Relaxed structures: amorphous Y0.6Al0.4O1.09N0.27 on 4H-SiC

The learned potential PET-MAD made the insulator by melting and quenching. DFT then relaxed each cell, the stacks only partly.

A periodic stack with two interfaces, and hydrogen caps where the channel is cut (Al18C120H24N15O57Si120Y27), relaxed in r2SCAN:
381
Lattice="9.2284 5.328 0 -9.2284 5.328 0 0 0 46.5534" pbc="T T T"
Si -4.604 2.716 0.008
Si 1.551 2.703 0.005
Si -6.169 5.355 0.001
Si -3.097 5.396 0.017
Si -0.022 5.353 0.004
Si 4.609 2.701 0.116
Si -1.553 8.033 0.095
C -3.073 1.795 0.593
C -0.002 1.823 0.572
C 3.071 1.8 0.641
C -7.701 4.462 0.578
C -4.629 4.487 0.632
C -1.554 4.469 0.603
C 1.525 4.472 0.598
C 4.583 4.477 0.627
C 7.696 4.479 0.632
C -0.003 7.131 0.606
C 3.071 7.148 0.587
C -3.085 7.153 0.685
Si -3.073 1.775 2.491
Si -0.003 1.785 2.491
Si 3.074 1.778 2.532
Si -4.62 4.446 2.514
Si -1.54 4.44 2.502
Si 1.535 4.444 2.504
Si 7.694 4.449 2.512
Si 4.608 4.452 2.513
Si -3.077 7.111 2.55
Si 0.004 7.11 2.507
Si 3.074 7.112 2.487
Si 1.537 9.764 2.488
C -1.538 0.888 3.142
C 1.538 0.888 3.142
C -6.152 3.552 3.142
C -3.076 3.552 3.142
C 0 3.552 3.142
C 3.076 3.552 3.142
C 6.152 3.552 3.142
C -4.614 6.216 3.142
C -1.538 6.216 3.142
C 1.538 6.216 3.142
C 4.614 6.216 3.142
C 0 8.88 3.142
Si -1.538 0.888 5.036
Si 1.538 0.888 5.036
Si -6.152 3.552 5.036
Si -3.076 3.552 5.036
Si 0 3.552 5.036
Si 3.076 3.552 5.036
Si 6.152 3.552 5.036
Si -4.614 6.216 5.036
Si -1.538 6.216 5.036
Si 1.538 6.216 5.036
Si 4.614 6.216 5.036
Si 0 8.88 5.036
C -3.076 1.776 5.666
C 0 1.776 5.666
C 3.076 1.776 5.666
C -7.69 4.44 5.666
C -4.614 4.44 5.666
C -1.538 4.44 5.666
C 1.538 4.44 5.666
C 4.614 4.44 5.666
C 7.69 4.44 5.666
C -3.076 7.104 5.666
C 0 7.104 5.666
C 3.076 7.104 5.666
Si -3.076 1.776 7.554
Si 0 1.776 7.554
Si 3.076 1.776 7.554
Si -7.69 4.44 7.554
Si -4.614 4.44 7.554
Si -1.538 4.44 7.554
Si 1.538 4.44 7.554
Si 4.614 4.44 7.554
Si 7.69 4.44 7.554
Si -3.076 7.104 7.554
Si 0 7.104 7.554
Si 3.076 7.104 7.554
C 0 0 8.178
C -4.614 2.664 8.178
C -1.538 2.664 8.178
C 1.538 2.664 8.178
C 4.614 2.664 8.178
C -6.152 5.328 8.178
C -3.076 5.328 8.178
C 0 5.328 8.178
C 3.076 5.328 8.178
C 6.152 5.328 8.178
C -1.538 7.992 8.178
C 1.538 7.992 8.178
Si 0 0 10.071
Si -4.614 2.664 10.071
Si -1.538 2.664 10.071
Si 1.538 2.664 10.071
Si 4.614 2.664 10.071
Si -6.152 5.328 10.071
Si -3.076 5.328 10.071
Si 0 5.328 10.071
Si 3.076 5.328 10.071
Si 6.152 5.328 10.071
Si -1.538 7.992 10.071
Si 1.538 7.992 10.071
C -3.076 1.776 10.702
C 0 1.776 10.702
C 3.076 1.776 10.702
C -7.69 4.44 10.702
C -4.614 4.44 10.702
C -1.538 4.44 10.702
C 1.538 4.44 10.702
C 4.614 4.44 10.702
C 7.69 4.44 10.702
C -3.076 7.104 10.702
C 0 7.104 10.702
C 3.076 7.104 10.702
H -3.076 1.776 11.772
H 0 1.776 11.772
H 3.076 1.776 11.772
H -7.69 4.44 11.772
H -4.614 4.44 11.772
H -1.538 4.44 11.772
H 1.538 4.44 11.772
H 4.614 4.44 11.772
H 7.69 4.44 11.772
H -3.076 7.104 11.772
H 0 7.104 11.772
H 3.076 7.104 11.772
H -3.076 1.776 15.632
H 0 1.776 15.632
H 3.076 1.776 15.632
H -7.69 4.44 15.632
H -4.614 4.44 15.632
H -1.538 4.44 15.632
H 1.538 4.44 15.632
H 4.614 4.44 15.632
H 7.69 4.44 15.632
H -3.076 7.104 15.632
H 0 7.104 15.632
H 3.076 7.104 15.632
C -3.076 1.776 16.702
C 0 1.776 16.702
C 3.076 1.776 16.702
C -7.69 4.44 16.702
C -4.614 4.44 16.702
C -1.538 4.44 16.702
C 1.538 4.44 16.702
C 4.614 4.44 16.702
C 7.69 4.44 16.702
C -3.076 7.104 16.702
C 0 7.104 16.702
C 3.076 7.104 16.702
Si 0 0 17.333
Si -4.614 2.664 17.333
Si -1.538 2.664 17.333
Si 1.538 2.664 17.333
Si 4.614 2.664 17.333
Si -6.152 5.328 17.333
Si -3.076 5.328 17.333
Si 0 5.328 17.333
Si 3.076 5.328 17.333
Si 6.152 5.328 17.333
Si -1.538 7.992 17.333
Si 1.538 7.992 17.333
C 0 0 19.227
C -4.614 2.664 19.227
C -1.538 2.664 19.227
C 1.538 2.664 19.227
C 4.614 2.664 19.227
C -6.152 5.328 19.227
C -3.076 5.328 19.227
C 0 5.328 19.227
C 3.076 5.328 19.227
C 6.152 5.328 19.227
C -1.538 7.992 19.227
C 1.538 7.992 19.227
Si -3.076 1.776 19.85
Si 0 1.776 19.85
Si 3.076 1.776 19.85
Si -7.69 4.44 19.85
Si -4.614 4.44 19.85
Si -1.538 4.44 19.85
Si 1.538 4.44 19.85
Si 4.614 4.44 19.85
Si 7.69 4.44 19.85
Si -3.076 7.104 19.85
Si 0 7.104 19.85
Si 3.076 7.104 19.85
C -3.076 1.776 21.738
C 0 1.776 21.738
C 3.076 1.776 21.738
C -7.69 4.44 21.738
C -4.614 4.44 21.738
C -1.538 4.44 21.738
C 1.538 4.44 21.738
C 4.614 4.44 21.738
C 7.69 4.44 21.738
C -3.076 7.104 21.738
C 0 7.104 21.738
C 3.076 7.104 21.738
Si -1.538 0.888 22.369
Si 1.538 0.888 22.369
Si -6.152 3.552 22.369
Si -3.076 3.552 22.369
Si 0 3.552 22.369
Si 3.076 3.552 22.369
Si 6.152 3.552 22.369
Si -4.614 6.216 22.369
Si -1.538 6.216 22.369
Si 1.538 6.216 22.369
Si 4.614 6.216 22.369
Si 0 8.88 22.369
C -1.538 0.888 24.262
C 1.538 0.888 24.262
C -6.152 3.552 24.262
C -3.076 3.552 24.262
C 0 3.552 24.262
C 3.076 3.552 24.262
C 6.152 3.552 24.262
C -4.614 6.216 24.262
C -1.538 6.216 24.262
C 1.538 6.216 24.262
C 4.614 6.216 24.262
C 0 8.88 24.262
Si 0.005 1.777 24.891
Si -4.617 4.438 24.92
Si -1.535 4.425 24.919
Si 1.542 4.428 24.897
Si 4.615 4.434 24.878
Si -6.159 7.096 24.897
Si -3.07 7.096 24.907
Si -0.001 7.102 24.912
Si 3.076 7.097 24.879
Si 6.149 7.099 24.884
Si -1.541 9.757 24.877
Si 1.549 9.757 24.893
C 0.014 1.739 26.779
C -4.619 4.409 26.831
C -1.518 4.378 26.833
C 1.556 4.398 26.779
C 4.621 4.398 26.766
C -6.166 7.067 26.776
C -3.061 7.072 26.799
C 0.004 7.083 26.842
C 3.086 7.058 26.755
C 6.137 7.061 26.779
C -1.532 9.733 26.758
C 1.566 9.716 26.801
Si -4.62 7.942 27.336
Si 0.03 10.607 27.309
Si -1.538 2.568 27.41
Si 0.04 5.282 27.4
Si 3.09 5.275 27.396
Si 6.146 5.27 27.363
Si 1.581 7.936 27.412
Si 4.603 7.949 27.391
Si 1.539 2.631 27.498
Si -6.151 5.311 27.477
Si -3.065 5.287 27.509
Si -1.549 7.977 27.467
O 4.503 2.604 28.978
O 6.262 5.194 29.037
O 0.18 5.29 29.047
O 3.161 5.365 29.026
O -0.029 10.557 28.963
O -1.616 2.224 29.07
O -6.256 5.459 29.121
O 4.528 7.821 29.069
O 1.786 7.883 29.093
O -1.569 8.041 29.144
N 1.575 2.646 29.219
N -3.001 5.261 29.178
Al 7.755 5.896 29.694
Al 3.181 6.898 29.832
Al -6.118 7.105 29.836
Al 0.705 3.958 30.138
Y -3.164 3.527 30.395
Y -1.449 6.188 30.403
Y 5.682 3.511 30.589
Y 0.725 9.193 30.585
O -1.004 4.007 30.967
O 8.039 5.102 31.258
N -5.421 7.432 31.539
O 0.208 7.234 31.604
N 3.159 6.848 31.675
N 1.476 4.34 31.776
O 5.53 5.257 31.978
O -2.642 7.301 32.049
N -3.928 4.542 32.218
Al 1.516 6.145 32.215
O -7.578 4.435 32.441
Al 2.702 3.168 32.542
Al -4.163 6.334 32.48
Al 7.102 5.436 32.788
Y -0.367 3.349 32.941
Al 4.17 5.798 32.942
Y -5.601 3.431 32.958
O -1.829 1.798 33.165
O 1.539 2.293 33.697
O 3.598 4.254 33.669
Y -0.793 7.769 33.691
O 1.248 6.416 33.951
N 7.199 4.321 34.213
Y -7.84 5.375 34.313
O -4.447 6.529 34.292
O 4.455 6.982 34.264
O -0.683 3.902 34.995
Y 5.37 3.122 35.134
N -6.132 4.237 35.053
Y -2.672 2.458 35.176
O 0.518 8.859 35.266
Y 1.718 3.824 35.454
Al -4.67 5.214 35.529
O -1.725 7.121 35.505
Y 2.193 7.467 35.674
O -1.372 1.185 36.333
O 3.635 3.504 36.281
N -3.228 4.311 36.341
Y -1.202 9.567 36.394
Y -1.172 5.395 36.624
O 1.234 5.552 36.652
O -5.194 5.907 37.163
O 1.159 2.501 37.258
O -2.914 8.724 37.462
Al -0.291 1.577 37.674
Al -3.837 4.945 37.985
O 2.164 7.521 38.011
O 0.138 10.458 38.02
Y 3.336 2.505 38.13
Y -6.771 4.446 38.343
Al 1.735 5.793 38.375
O -2.487 6.021 38.524
Al -2.817 7.731 38.902
O 0.217 5.269 39.125
O 2.742 4.461 39.168
N -1.071 2.183 39.272
N -4.75 4.087 39.293
O -6.875 6.328 39.606
O -4.356 7.707 39.782
Y 8.01 5.293 39.903
Y 0.803 3.196 39.964
O 5.87 5.71 40.144
O -1.604 8.247 40.078
Y -3.25 2.645 40.297
Y -1.102 5.749 40.832
Y 4.493 4.303 40.971
Y -5.166 5.665 41.047
O -3.005 4.824 41.518
O 0.063 4.017 41.779
Al -1.341 8.565 41.867
N -0.525 10.231 41.992
O 3.033 5.334 42.181
O -5.919 3.957 42.382
N -0.431 7.106 42.427
O -3.424 2.05 42.461
O 3.161 1.964 42.493
O -3.054 8.754 42.471
Y 1.472 4.44 43.425
Y 3.59 7.13 43.374
Y 1.385 9.816 43.368
Y 7.505 6.192 43.519
Y -3.109 3.974 43.578
Al -0.172 7.127 44.189
Al -6.018 7.155 44.203
Al -3.143 8.768 44.212
N 1.408 7.988 44.691
O -1.597 2.744 44.82
N 6.132 5.133 44.816
O -0.013 0.126 44.869
O 1.794 2.725 44.883
O -4.552 2.839 44.935
O 2.969 5.44 44.87
O -6.254 5.545 44.89
O -0.012 5.456 44.881
O -3.127 5.524 44.97
O -4.594 7.963 44.951
O -1.637 7.962 44.953
Si 1.536 8.021 46.422
Si -0.007 0.042 46.505
Si -1.556 2.705 46.482
Si 6.134 5.335 46.496
Si 3.06 5.383 46.498

A periodic stack with two interfaces, and hydrogen caps where the channel is cut (Al18C120H24N15O57Si120Y27), relaxed in r2SCAN:
381
Lattice="9.2284 5.328 0 -9.2284 5.328 0 0 0 46.1112" pbc="T T T"
Si -9.186 5.323 0.017
Si -6.157 5.367 0.016
Si 1.51 8.011 -0.004
Si -1.576 8.053 0.029
Si 4.605 2.746 0.091
Si 1.517 2.679 0.38
C -1.586 4.478 0.548
C -3.052 1.822 0.571
C -7.67 4.451 0.65
C -4.622 4.492 0.597
C 1.508 4.486 0.553
C 4.6 4.515 0.623
C 7.69 4.495 0.614
C -0.034 7.145 0.628
C 3.076 7.132 0.557
C -3.098 7.161 0.646
C -0.003 1.775 0.655
C 3.079 1.817 0.665
Si -3.071 1.785 2.468
Si -4.61 4.443 2.484
Si -1.562 4.448 2.457
Si 7.687 4.449 2.5
Si 1.533 4.451 2.537
Si 4.62 4.465 2.503
Si -3.074 7.108 2.513
Si -0.014 7.112 2.511
Si 3.085 7.109 2.477
Si 1.545 9.76 2.52
Si -0.011 1.77 2.555
Si -6.146 7.103 2.573
C -1.538 0.888 3.142
C 1.538 0.888 3.142
C -6.152 3.552 3.142
C -3.076 3.552 3.142
C 0 3.552 3.142
C 3.076 3.552 3.142
C 6.152 3.552 3.142
C -4.614 6.216 3.142
C -1.538 6.216 3.142
C 1.538 6.216 3.142
C 4.614 6.216 3.142
C 0 8.88 3.142
Si -1.538 0.888 5.036
Si 1.538 0.888 5.036
Si -6.152 3.552 5.036
Si -3.076 3.552 5.036
Si 0 3.552 5.036
Si 3.076 3.552 5.036
Si 6.152 3.552 5.036
Si -4.614 6.216 5.036
Si -1.538 6.216 5.036
Si 1.538 6.216 5.036
Si 4.614 6.216 5.036
Si 0 8.88 5.036
C -3.076 1.776 5.666
C 0 1.776 5.666
C 3.076 1.776 5.666
C -7.69 4.44 5.666
C -4.614 4.44 5.666
C -1.538 4.44 5.666
C 1.538 4.44 5.666
C 4.614 4.44 5.666
C 7.69 4.44 5.666
C -3.076 7.104 5.666
C 0 7.104 5.666
C 3.076 7.104 5.666
Si -3.076 1.776 7.554
Si 0 1.776 7.554
Si 3.076 1.776 7.554
Si -7.69 4.44 7.554
Si -4.614 4.44 7.554
Si -1.538 4.44 7.554
Si 1.538 4.44 7.554
Si 4.614 4.44 7.554
Si 7.69 4.44 7.554
Si -3.076 7.104 7.554
Si 0 7.104 7.554
Si 3.076 7.104 7.554
C 0 0 8.178
C -4.614 2.664 8.178
C -1.538 2.664 8.178
C 1.538 2.664 8.178
C 4.614 2.664 8.178
C -6.152 5.328 8.178
C -3.076 5.328 8.178
C 0 5.328 8.178
C 3.076 5.328 8.178
C 6.152 5.328 8.178
C -1.538 7.992 8.178
C 1.538 7.992 8.178
Si 0 0 10.071
Si -4.614 2.664 10.071
Si -1.538 2.664 10.071
Si 1.538 2.664 10.071
Si 4.614 2.664 10.071
Si -6.152 5.328 10.071
Si -3.076 5.328 10.071
Si 0 5.328 10.071
Si 3.076 5.328 10.071
Si 6.152 5.328 10.071
Si -1.538 7.992 10.071
Si 1.538 7.992 10.071
C -3.076 1.776 10.702
C 0 1.776 10.702
C 3.076 1.776 10.702
C -7.69 4.44 10.702
C -4.614 4.44 10.702
C -1.538 4.44 10.702
C 1.538 4.44 10.702
C 4.614 4.44 10.702
C 7.69 4.44 10.702
C -3.076 7.104 10.702
C 0 7.104 10.702
C 3.076 7.104 10.702
H -3.076 1.776 11.772
H 0 1.776 11.772
H 3.076 1.776 11.772
H -7.69 4.44 11.772
H -4.614 4.44 11.772
H -1.538 4.44 11.772
H 1.538 4.44 11.772
H 4.614 4.44 11.772
H 7.69 4.44 11.772
H -3.076 7.104 11.772
H 0 7.104 11.772
H 3.076 7.104 11.772
H -3.076 1.776 15.632
H 0 1.776 15.632
H 3.076 1.776 15.632
H -7.69 4.44 15.632
H -4.614 4.44 15.632
H -1.538 4.44 15.632
H 1.538 4.44 15.632
H 4.614 4.44 15.632
H 7.69 4.44 15.632
H -3.076 7.104 15.632
H 0 7.104 15.632
H 3.076 7.104 15.632
C -3.076 1.776 16.702
C 0 1.776 16.702
C 3.076 1.776 16.702
C -7.69 4.44 16.702
C -4.614 4.44 16.702
C -1.538 4.44 16.702
C 1.538 4.44 16.702
C 4.614 4.44 16.702
C 7.69 4.44 16.702
C -3.076 7.104 16.702
C 0 7.104 16.702
C 3.076 7.104 16.702
Si 0 0 17.333
Si -4.614 2.664 17.333
Si -1.538 2.664 17.333
Si 1.538 2.664 17.333
Si 4.614 2.664 17.333
Si -6.152 5.328 17.333
Si -3.076 5.328 17.333
Si 0 5.328 17.333
Si 3.076 5.328 17.333
Si 6.152 5.328 17.333
Si -1.538 7.992 17.333
Si 1.538 7.992 17.333
C 0 0 19.227
C -4.614 2.664 19.227
C -1.538 2.664 19.227
C 1.538 2.664 19.227
C 4.614 2.664 19.227
C -6.152 5.328 19.227
C -3.076 5.328 19.227
C 0 5.328 19.227
C 3.076 5.328 19.227
C 6.152 5.328 19.227
C -1.538 7.992 19.227
C 1.538 7.992 19.227
Si -3.076 1.776 19.85
Si 0 1.776 19.85
Si 3.076 1.776 19.85
Si -7.69 4.44 19.85
Si -4.614 4.44 19.85
Si -1.538 4.44 19.85
Si 1.538 4.44 19.85
Si 4.614 4.44 19.85
Si 7.69 4.44 19.85
Si -3.076 7.104 19.85
Si 0 7.104 19.85
Si 3.076 7.104 19.85
C -3.076 1.776 21.738
C 0 1.776 21.738
C 3.076 1.776 21.738
C -7.69 4.44 21.738
C -4.614 4.44 21.738
C -1.538 4.44 21.738
C 1.538 4.44 21.738
C 4.614 4.44 21.738
C 7.69 4.44 21.738
C -3.076 7.104 21.738
C 0 7.104 21.738
C 3.076 7.104 21.738
Si -1.538 0.888 22.369
Si 1.538 0.888 22.369
Si -6.152 3.552 22.369
Si -3.076 3.552 22.369
Si 0 3.552 22.369
Si 3.076 3.552 22.369
Si 6.152 3.552 22.369
Si -4.614 6.216 22.369
Si -1.538 6.216 22.369
Si 1.538 6.216 22.369
Si 4.614 6.216 22.369
Si 0 8.88 22.369
C -1.538 0.888 24.262
C 1.538 0.888 24.262
C -6.152 3.552 24.262
C -3.076 3.552 24.262
C 0 3.552 24.262
C 3.076 3.552 24.262
C 6.152 3.552 24.262
C -4.614 6.216 24.262
C -1.538 6.216 24.262
C 1.538 6.216 24.262
C 4.614 6.216 24.262
C 0 8.88 24.262
Si -0.002 1.763 24.888
Si -4.618 4.431 24.898
Si -1.525 4.434 24.896
Si 1.538 4.442 24.904
Si 4.609 4.428 24.9
Si -6.148 7.091 24.895
Si -3.088 7.099 24.891
Si 0.002 7.099 24.91
Si 3.081 7.101 24.894
Si 6.159 7.092 24.911
Si -1.54 9.762 24.878
Si 1.543 9.764 24.906
C 0.001 1.717 26.773
C -4.603 4.391 26.79
C -1.501 4.405 26.78
C 1.544 4.424 26.81
C 4.6 4.391 26.785
C -6.157 7.046 26.772
C 6.184 7.044 26.839
C -3.108 7.063 26.785
C 0.008 7.087 26.83
C 3.1 7.075 26.778
C -1.546 9.725 26.751
C 1.55 9.731 26.791
Si 1.535 2.615 27.314
Si -3.055 5.275 27.343
Si -1.574 7.956 27.332
Si -1.49 2.621 27.434
Si 6.145 5.234 27.402
Si 3.094 5.312 27.425
Si 4.641 7.94 27.405
Si 1.587 7.973 27.433
Si -0.002 10.58 27.415
Si -6.148 5.261 27.489
Si 0.023 5.315 27.506
Si -4.67 7.938 27.489
O 1.59 2.55 28.963
O -2.924 5.128 28.992
O -1.744 7.975 29.003
O -0.103 10.469 29.028
O -1.35 2.733 29.085
O 6.064 4.986 29.055
O 3.121 5.38 29.075
O 1.647 7.93 29.059
O 4.714 7.9 29.065
N 4.468 2.583 29.243
N -6.072 5.271 29.199
N -0.001 5.339 29.27
Al -1.488 4.38 29.796
Al -6.296 6.95 29.753
Al -3.19 8.637 29.862
Y -0.002 7.542 30.192
Y -4.475 4.328 30.316
Y 1.77 4.236 30.392
Y 4.774 6.164 30.478
Y -0.387 0.805 30.82
O 1.931 1.796 31.298
O 6.753 6.516 31.284
N -2.06 4.379 31.532
N -2.805 8.75 31.646
O 3.615 4.539 31.742
O 0.257 9.415 31.894
O 4.331 8.12 31.977
O 0.79 4.744 32.312
O -0.543 7.023 32.478
Al 4.89 3.559 32.648
Al -1.238 8.648 32.58
Al -0.912 5.276 32.682
Y -2.607 2.623 32.776
Y 2.506 8.485 33.15
O -0.547 1.191 33.344
O -5.026 7.333 33.334
Y 1.967 1.388 33.426
Y 2.504 4.829 33.717
N 4.895 4.695 34.159
O -1.351 9.051 34.35
O -6.217 4.928 34.402
N -1.528 5.165 34.452
N 2.517 6.875 34.526
O 1.711 3.059 34.762
Al 8.389 5.519 34.764
O -3.106 2.624 34.942
Y -4.194 6.056 34.975
Al 6.197 3.949 35.192
Y -0.126 6.777 35.474
Al -1.936 3.833 35.624
Y 4.686 6.425 35.567
O 6.936 5.402 35.929
N 0.484 0.635 35.969
O -3.799 8.014 36.132
Al 0.875 2.447 36.15
O -0.718 3.017 36.617
O -3.176 4.556 36.689
Y -7.038 4.842 36.778
O -5.308 6.234 36.913
O 0.984 8.312 36.877
O 1.303 5.703 36.955
O 3.719 8.092 37.02
O -1.456 6.982 37.116
Al 4.001 2.762 37.346
O 2.047 2.703 37.513
Al 2.238 7.177 37.469
Al -3.958 3.297 37.649
O 3.734 4.598 37.56
Y -1.175 0.845 37.684
Al 1.986 4.474 38.005
O -3.043 1.876 38.105
Y -3.131 6.155 38.311
Y -0.238 7.707 38.737
O -4.55 7.795 39.032
O -1.347 9.639 39.082
O -4.045 4.179 39.151
O -7.718 5.03 39.155
N 2.048 7.204 39.271
O 1.083 4.101 39.494
O -1.336 5.993 39.651
O -0.374 1.406 39.892
Y 1.857 1.944 40.12
Al -0.083 10.305 40.196
Y -2.569 2.475 40.266
Y -5.925 3.715 40.283
Y 5.382 4.235 40.376
Al -0.246 4.863 40.486
Al 2.194 6.35 40.875
O 3.638 5.317 41.123
O -1.259 3.742 41.397
O 6.369 5.956 41.423
O -6.145 5.451 41.526
O -4.084 3.051 41.671
N 0.727 5.707 41.761
N -0.045 9.554 41.845
O 2.563 7.768 41.987
O 2.171 2.553 42.141
O -3.551 8.326 42.141
Y 4.441 6.541 42.881
Y -5.001 6.67 42.974
Y -0.164 7.312 43.024
Y -7.382 4.37 43.106
Y 7.978 5.981 43.08
Y -2.689 3.885 43.221
Y 1.29 4.181 43.253
Al 6.024 3.551 43.776
N -3.316 5.644 44.246
N -1.216 2.603 44.292
N 6.133 5.303 44.271
O -4.482 2.772 44.428
O 2.968 5.302 44.363
O -0.083 5.508 44.445
O -9.024 5.293 44.515
O -6.221 5.593 44.511
O 1.356 8.025 44.479
O -1.721 8.13 44.473
O 4.576 2.853 44.564
Si -3.145 5.442 45.931
Si -1.485 2.692 45.969
Si 3.078 5.368 46.009
Si 6.153 5.394 46.009
Si -4.584 2.727 46.057
Si -0.09 5.396 46.074
